Relaxed point defects in LaAl2 (I41/amd)

Each is one defect in a periodic cell, named by the atoms that it adds and removes. Nearby atoms may have rearranged, and its site needn't be the most stable one. Unless it was free, the lattice is the bulk crystal's, which may come from another functional.

One La vacancy (Al36La17), relaxed in r2SCAN:
53
Lattice="6.6817 6.6817 7.7713 6.6817 -6.6817 7.7713 26.7268 0 15.5426" pbc="T T T"
Al 4.464 -3.341 4.54
Al 4.457 1.142 4.533
La 6.682 -1.095 5.78
La 6.682 3.341 5.828
Al 8.881 1.116 7.124
Al 9.003 -1.103 8.416
Al 8.893 3.341 8.441
La 11.128 -3.341 9.694
La 11.134 1.112 9.714
La 15.592 1.112 9.714
La 11.134 5.57 9.714
Al 13.363 -1.13 10.987
Al 17.807 -1.02 11.012
Al 13.363 3.341 11.002
Al 15.588 -5.54 12.304
Al 11.139 -1.142 12.304
Al 15.588 -1.142 12.304
Al 20.045 -1.095 12.309
Al 15.582 3.341 12.312
La 17.799 -3.341 13.648
La 13.363 1.095 13.552
La 17.812 1.108 13.6
La 22.278 1.108 13.6
La 17.812 5.574 13.6
Al 15.562 -1.116 14.896
Al 20.045 -1.123 14.888
Al 15.609 3.341 14.89
Al 20.045 3.341 14.885
Al 20.045 -3.341 16.198
Al 24.516 -3.341 16.213
Al 15.684 1.103 16.188
Al 20.045 1.117 16.189
Al 24.406 1.103 16.188
Al 20.045 5.565 16.189
La 22.274 -1.112 17.485
La 26.727 -1.105 17.506
La 22.28 3.341 17.465
Al 24.503 -3.341 18.782
Al 28.951 -3.341 18.782
Al 24.489 1.02 18.783
Al 28.965 1.02 18.783
Al 20.045 1.13 18.758
Al 26.727 -3.341 20.086
Al 26.727 1.095 20.08
La 28.96 -1.108 21.371
La 28.973 3.341 21.419
Al 31.163 -3.341 22.662
Al 26.727 1.123 22.659
Al 31.21 1.116 22.667
Al 31.21 5.565 22.667
Al 31.087 -1.103 23.959
La 33.408 1.105 25.277
Al 35.647 -1.02 26.555

One Al vacancy (Al35La18), relaxed in r2SCAN:
53
Lattice="6.6817 6.6817 7.7713 6.6817 -6.6817 7.7713 26.7268 0 15.5426" pbc="T T T"
Al 4.453 -3.329 4.543
Al 4.446 1.114 4.532
La 6.682 -1.106 5.834
La 6.682 3.333 5.834
Al 8.939 1.114 7.118
Al 8.897 -5.568 8.435
Al 8.887 -1.117 8.424
Al 13.363 -1.116 8.428
Al 8.887 3.344 8.424
La 11.129 -3.34 9.711
La 11.132 1.114 9.721
La 15.595 1.114 9.721
La 11.129 5.567 9.711
Al 13.363 -1.12 11.007
Al 13.363 3.347 11.007
Al 11.135 -1.125 12.315
Al 15.592 -1.125 12.315
Al 20.045 -1.092 12.313
Al 15.592 3.352 12.315
La 17.825 -3.361 13.6
La 13.363 1.114 13.592
La 17.814 1.114 13.601
Al 20.045 -5.568 14.904
Al 15.585 -1.114 14.888
Al 20.045 -1.112 14.884
Al 15.585 3.341 14.888
Al 20.045 3.34 14.884
Al 20.045 -3.339 16.2
Al 20.045 1.114 16.195
Al 24.511 1.114 16.206
La 22.28 -1.115 17.482
La 26.727 -1.105 17.48
La 22.28 3.342 17.482
La 26.727 3.332 17.48
Al 24.506 -3.319 18.777
Al 28.948 -3.319 18.777
Al 20.045 1.114 18.771
Al 24.495 1.114 18.773
Al 28.959 1.114 18.773
Al 24.506 5.546 18.777
Al 26.727 -3.362 20.085
Al 22.281 1.114 20.075
La 28.958 -5.568 21.373
La 24.507 -1.094 21.371
La 28.947 -1.094 21.371
La 28.947 3.321 21.371
Al 31.187 -3.34 22.659
Al 31.151 1.114 22.661
Al 31.187 5.568 22.659
Al 31.203 -1.117 23.966
Al 31.203 3.344 23.966
La 33.408 1.114 25.251
Al 35.629 -1.135 26.548
